Relaxed structures from a DFT study of an O vacancy near the interface of amorphous Al2O3 on amorphous SiO2

They can include metastable forms and reference structures, such as a clean host or a free molecule. Learned potentials proposed many of the starting structures, and made any amorphous part.

A periodic cell (Al104O295Si70), relaxed in HSE06:
469
Lattice="11 11 0 -11 11 0 0 0 24.3453" pbc="T T T"
Al 2.372 8.414 0.058
Al -5.648 12.007 0.128
Al 5.355 12.003 0.126
Al 2.498 13.906 0.15
Al 2.376 19.414 0.051
Al 2.496 2.911 0.157
O 2.872 6.338 0.22
O 2.876 17.337 0.212
Si -3.878 7.425 0.272
Si 7.113 7.413 0.263
O 1.04 1.956 0.371
Si -2.112 5.159 0.427
O -6.823 8.713 0.359
O 4.175 8.715 0.36
O 1.041 12.953 0.379
Si -2.122 16.145 0.423
O -6.926 13.165 0.518
O 4.078 13.164 0.51
O -8.639 10.292 0.6
O 2.362 10.292 0.612
Al -5.018 15.823 0.603
Al 5.99 15.831 0.597
Al -10.142 11.218 0.753
Al 0.86 11.217 0.774
Al -0.49 2.809 0.851
Al -0.491 13.801 0.861
O -3.362 4.358 1.152
O 6.054 6.546 1.193
O -4.942 6.552 1.191
Al -1.154 7.759 1.25
O -1.547 12.519 1.21
O 9.45 12.524 1.179
O -3.37 15.352 1.156
Al -1.162 18.755 1.232
O -2.91 8.308 1.272
O 8.081 8.302 1.257
Al -7.181 10.027 1.605
Al 3.823 10.018 1.614
O -1.452 17.029 1.642
O -1.455 6.035 1.659
O 1.864 7.997 1.709
O -5.867 11.197 1.736
O 5.13 11.197 1.734
O 1.861 18.996 1.698
O 2.627 3.689 1.784
O 2.634 14.691 1.774
Al 2.384 17.319 1.942
Al 2.38 6.317 1.952
O -5.576 15.107 2.091
O 5.43 15.11 2.083
Al -6.838 13.946 2.193
Al 4.169 13.948 2.183
O -0.087 3.544 2.401
O -0.084 14.543 2.407
O -10.386 10.859 2.503
O 0.617 10.862 2.524
O -0.478 8.526 2.615
Al -2.497 12.267 2.59
Al 8.502 12.262 2.559
O -0.488 19.525 2.597
Al -3.591 9.097 2.85
Al 7.404 9.091 2.841
O -3.514 10.84 2.794
O 7.486 10.835 2.78
Al -5.57 6.777 2.93
Al 5.428 6.777 2.933
Al 1.258 9.19 2.89
O 1.187 16.533 2.949
Al 1.251 20.187 2.874
Al -3.876 4.112 3.004
Al -0.685 5.139 3.005
O 1.185 5.531 2.96
O -5.193 8.459 2.972
O 5.797 8.463 2.961
Al -3.88 15.112 3.011
Al -0.687 16.142 2.996
O -3.922 13.272 3.105
O 7.082 13.27 3.092
Al 1.506 3.684 3.211
O 3.683 6.435 3.198
O -7.935 9.877 3.18
O 3.067 9.874 3.188
Al 1.515 14.688 3.2
O 3.684 17.439 3.19
Al -5.081 11.862 3.263
Al 5.921 11.864 3.255
O -6.596 12.983 3.638
O 4.41 12.992 3.634
O -2.248 4.374 3.698
O -2.25 15.384 3.694
Al 0.314 0.865 3.918
O 1.638 1.999 3.918
O -4.639 5.61 3.932
Al 0.318 11.877 3.935
O 9.603 12.366 3.949
O 1.647 13.004 3.909
O -4.644 16.61 3.937
O -1.403 12.357 3.987
O -2.606 8.401 4.1
O -2.618 19.378 4.087
O -0.843 6.27 4.328
Al -0.802 7.997 4.348
O -0.837 17.264 4.324
Al -0.811 18.992 4.331
O 2.764 4.064 4.439
O 2.764 15.073 4.436
O 0.984 8.551 4.531
O 0.976 19.543 4.51
Al -7.142 10.29 4.687
Al 3.861 10.293 4.692
O -5.458 10.838 4.687
O 5.542 10.845 4.681
Al 3.035 5.747 4.791
Al 3.03 16.758 4.783
Al -7.853 13.336 4.998
Al 3.15 13.344 4.993
Al -1.872 16.193 5.349
Al -1.597 2.415 5.364
O -0.151 3.391 5.376
Al -1.867 5.198 5.356
O -10.756 10.882 5.444
Al -1.589 13.382 5.421
O -0.134 14.338 5.416
O 0.248 10.896 5.465
O -7.448 8.813 5.626
O 3.576 8.819 5.638
O -8.014 11.534 5.604
O 2.989 11.54 5.605
O 4.407 5.698 5.832
Al -4.781 5.947 5.761
Al -3.11 8.22 5.808
Al 7.892 8.214 5.807
O 4.405 16.717 5.824
Al -4.783 16.944 5.772
O -3.004 6.395 6.007
Al 1.892 8.33 5.981
O -3.007 17.387 6.003
Al 1.864 19.334 5.971
O -2.628 3.663 6.069
O 2.003 6.589 6.13
O -3.025 10.045 6.116
O 7.97 10.053 6.06
O -2.621 14.653 6.073
O 1.996 17.594 6.124
O -4.897 7.736 6.163
O 6.106 7.737 6.171
O -1.164 8.348 6.192
Al -4.496 11.036 6.229
Al 6.511 11.048 6.211
O -1.165 19.351 6.171
Al -1.307 10.437 6.446
Al 9.675 10.449 6.42
Al 1.595 11.15 6.596
Al -9.418 11.151 6.581
O -4.431 12.673 6.609
O 6.567 12.68 6.606
O -0.707 5.494 6.742
O -1.496 12.242 6.745
O 9.518 12.266 6.677
O -7.486 13.958 6.696
O 3.522 13.97 6.69
O -0.707 16.497 6.73
Al -6.271 8.532 6.893
Al 4.752 8.555 6.916
Al -0.04 3.93 7.019
Al -0.032 14.942 7.031
O -4.902 15.592 7.028
O 6.093 15.601 7.018
Al -3.885 14.172 7.163
Al 7.109 14.181 7.156
Al 4.338 4.541 7.279
O -5.399 10.002 7.264
O 5.639 10.021 7.282
Al 4.335 15.557 7.268
O -9.329 9.519 7.354
O 1.706 9.516 7.361
Al -1.179 6.924 7.627
Al -1.184 17.936 7.613
O 1.243 1.452 7.692
O 1.528 4.229 7.68
O 1.273 12.458 7.707
O 1.54 15.241 7.683
Al 1.835 5.938 7.845
Al 1.836 16.952 7.841
Al 2.494 2.805 8.244
O -0.881 10.489 8.185
O 9.967 10.513 8.18
Al 2.51 13.819 8.243
Al -0.532 1.303 8.305
O 3.534 5.857 8.342
Al -0.484 12.317 8.334
O 3.538 16.878 8.333
O -0.892 3.104 8.368
O -0.867 14.111 8.383
O 0.469 6.969 8.464
O -2.239 8.127 8.522
O -7.007 8.754 8.52
O 4.035 8.758 8.537
O 0.467 17.978 8.456
O -2.285 19.127 8.467
O -2.285 5.709 8.759
O -2.254 16.703 8.772
Al -8.573 9.385 9.011
Al 2.47 9.383 9.013
Al -5.292 9.613 9.003
Al 5.855 9.606 9.015
O -3.635 14.306 8.962
O 7.348 14.323 8.957
O -6.745 14.608 8.983
O 4.257 14.628 8.977
Al 8.626 9.789 9.141
Al -2.066 9.719 9.227
Al -2.026 4.057 9.338
O -3.68 10.388 9.332
Al -3.254 7.01 9.416
Al -2.014 15.052 9.351
Al -3.224 18.002 9.426
O -4.78 7.923 9.623
O 6.235 7.888 9.638
O -5.941 11.117 9.724
O 5.147 11.104 9.713
Al -5.167 14.643 9.84
Al 5.828 14.676 9.834
O 1.913 2.717 9.934
O 1.942 13.73 9.939
O -8.568 10.858 9.961
O 2.483 10.872 9.954
O -0.167 0.976 10.14
Al 3.715 5.319 10.132
Al 3.711 16.347 10.124
O 1.749 5.447 10.176
Al 0.689 6.884 10.242
O -0.144 12.022 10.174
O 1.753 16.46 10.169
Al 0.675 17.889 10.234
O 1.91 8.214 10.3
O 1.893 19.217 10.306
O -5.388 16.273 10.413
O 5.612 16.306 10.398
Al -4.326 11.641 10.525
Al 6.621 11.722 10.57
O 9.336 9.852 10.741
O 8.281 12.228 10.744
O -1.467 9.868 10.832
Al -9.436 12.222 10.796
Al 1.601 12.24 10.81
O -1.236 4.151 10.888
O -2.694 12.217 10.911
O -1.232 15.146 10.903
O -3.218 6.753 11.144
O 4.009 6.852 11.123
Al -6.979 10.83 11.108
Al 4.04 10.813 11.095
Si 9.608 11.373 11.106
O -5.067 13.403 11.113
O 5.913 13.436 11.124
O 4 17.877 11.116
Al 5.868 6.947 11.228
Al -5.145 6.981 11.219
O -0.675 7.253 11.184
Si -1.334 11.413 11.198
O -3.209 17.727 11.155
O -0.671 18.262 11.197
Al 1.51 3.942 11.272
Al 1.526 14.961 11.273
Si 2.942 7.97 11.612
Si 2.928 18.986 11.617
O 3.312 4.134 11.681
O 3.329 15.162 11.685
O -7.316 9.325 11.874
O 3.702 9.311 11.864
O -5.193 10.918 11.947
O 5.792 10.948 11.966
Si -1.94 7.077 12.147
O -7.925 11.976 12.063
O 3.102 11.964 12.067
O 0.903 2.323 12.172
O -3.414 3.999 12.249
O 0.955 13.361 12.187
Si -1.937 18.072 12.156
O -3.409 14.982 12.275
Si -1.827 4.292 12.387
Si -1.827 15.287 12.401
O 0.905 4.928 12.609
O 10.079 11.605 12.633
Si -4.565 13.956 12.612
Si 6.429 13.991 12.626
O 0.914 15.95 12.602
O 1.995 7.359 12.75
O -0.803 11.621 12.707
O -4.986 7.769 12.782
O 6.022 7.764 12.783
O 1.999 18.377 12.768
O -1.731 5.752 13.044
O -2.419 8.245 13.15
O -1.727 16.749 13.055
O -2.413 19.242 13.158
Si -0.274 1.956 13.264
Si 3.694 4.014 13.276
Si -0.204 13.006 13.306
O -5.704 14.849 13.335
Si 3.697 15.037 13.283
O -1.284 3.179 13.39
O -1.255 14.192 13.409
O 5.303 14.882 13.356
Si -4.914 11.242 13.506
Si 6.093 11.259 13.526
O -4.147 12.683 13.52
O 6.866 12.701 13.504
Si 1.643 5.971 13.557
Si 1.64 16.988 13.562
Si -7.769 12.1 13.695
Si 3.247 12.108 13.7
Si -3.919 8.41 13.793
Si 7.085 8.411 13.794
O 3.073 5.305 14.035
O -7.907 13.682 13.997
O 3.112 13.692 13.991
O 3.067 16.316 14.049
O -4.112 10.011 14.122
O 6.897 10.02 14.114
O -6.355 11.502 14.185
O 4.662 11.526 14.214
O -8.872 11.197 14.437
O 2.145 11.208 14.444
O 0.079 1.642 14.796
O 0.692 6.41 14.764
O 0.172 12.741 14.843
O 0.676 17.42 14.759
O -3.978 7.714 15.249
O 7.018 7.73 15.257
Si -9.955 11.615 15.565
Si 1.073 11.634 15.583
O 0.254 10.379 16.126
Si -0.005 6.533 16.195
Si -0.015 17.521 16.195
O 0.287 21.346 16.162
O -1.185 5.446 16.439
O -0.643 8.004 16.42
O -1.195 16.435 16.433
O -0.655 18.988 16.439
O -9.204 12.374 16.748
Si -4.139 7.834 16.842
O 1.841 12.312 16.805
Si 6.863 7.841 16.851
Si -0.303 9.351 17.238
O 1.147 6.305 17.29
O -5.601 7.28 17.254
O 5.401 7.289 17.265
O -3.909 9.41 17.283
O 7.096 9.416 17.298
O 1.149 17.273 17.273
Si -0.304 20.328 17.263
O -3.2 6.725 17.547
O -2.855 12.187 17.572
O 8.156 12.188 17.581
O -3.2 17.726 17.55
O 1.696 3.77 17.679
Si -2.153 5.523 17.744
O 1.704 14.739 17.674
Si -2.157 16.519 17.742
O -2.798 4.016 17.927
O -7.803 8.292 17.923
O 3.214 8.33 17.934
O -2.809 15.015 17.929
O -1.554 9.987 18.013
O 9.451 9.985 18.029
Si -3.038 10.587 18.042
Si 1.856 2.234 18.087
Si 7.968 10.591 18.058
Si 1.875 13.214 18.119
Si 1.855 5.258 18.268
O 3.414 5.697 18.294
Si -6.783 7.09 18.301
Si 4.218 7.114 18.313
Si 1.862 16.233 18.252
O 3.422 16.668 18.276
O 0.725 9.011 18.421
O 0.709 19.963 18.452
Si -2.99 13.52 18.558
Si 8.016 13.524 18.563
O -7.708 12.999 18.796
O 3.307 13.003 18.842
O -1.261 6.063 18.991
Si -8.793 8.982 18.986
Si 2.208 9 18.996
O -1.252 17.058 18.981
O 0.745 1.699 19.16
O -8.368 10.503 19.192
O 0.759 12.699 19.197
O -4.47 13.288 19.208
O 6.53 13.293 19.201
O 2.635 10.509 19.268
O -3.717 10.764 19.513
O 7.288 10.776 19.529
O 1.102 5.254 19.711
O 1.114 16.241 19.698
O -1.942 2.435 19.823
O -1.938 13.427 19.81
O -6.286 7.242 19.852
O 4.713 7.261 19.866
Si -7.674 11.779 19.861
Si 3.337 11.791 19.916
Si -4.666 11.944 20.113
Si 6.343 11.961 20.126
O -6.171 11.407 20.172
O 4.842 11.416 20.214
Si -0.344 5.74 20.286
O 2.33 8.113 20.348
Si -0.33 16.733 20.272
O 2.353 19.134 20.358
Si 0.8 1.395 20.767
Si 0.807 12.389 20.802
O -1.291 4.698 21.07
Si -7.329 7.515 21.069
Si 3.654 7.519 21.073
O -8.616 12.205 21.132
O -1.274 15.691 21.056
Si -1.406 3.124 21.201
O 2.394 12.236 21.18
Si -1.425 14.122 21.194
O -0.053 0.132 21.269
O -0.006 11.097 21.297
O -0.033 6.827 21.404
O -0.014 17.818 21.393
O 0.106 2.633 21.525
O -4.373 12.299 21.63
O 6.645 12.35 21.633
O 0.066 13.598 21.563
O 3.363 6.199 21.94
O 3.368 17.196 21.934
O -6.674 8.614 22.053
O 4.292 8.629 22.058
O -1.082 8.976 22.134
O -1.06 19.973 22.096
O -2.388 2.787 22.431
O -2.455 13.828 22.396
Si -0.884 10.513 22.543
Si 10.104 10.51 22.52
Si -0.002 7.868 22.625
Si 0.01 18.866 22.607
O -2.31 11.235 22.72
O 8.655 11.184 22.724
Si -3.292 12.504 22.792
Si 7.723 12.49 22.807
O 1.509 8.345 22.937
O 1.519 19.341 22.928
O 2.487 4.069 23.266
Si 3.42 5.368 23.321
O 2.492 15.067 23.261
Si 3.425 16.366 23.315
Si -5.951 9.154 23.357
Si 5.043 9.151 23.353
O -5.902 10.725 23.376
O 5.118 10.721 23.371
O -4.532 8.389 23.543
O 6.452 8.363 23.525
O -6.05 15.915 23.617
O 4.957 15.916 23.612
O -3.01 6.238 23.9
O -3.017 17.225 23.895
O -0.159 21.527 23.936
O -0.166 10.516 23.97
O -0.533 18.377 24.049
O -0.528 7.367 24.068
O -1.015 4.172 24.233
O -4.124 12.727 24.153
O 6.884 12.721 24.163
O -1.03 15.15 24.231
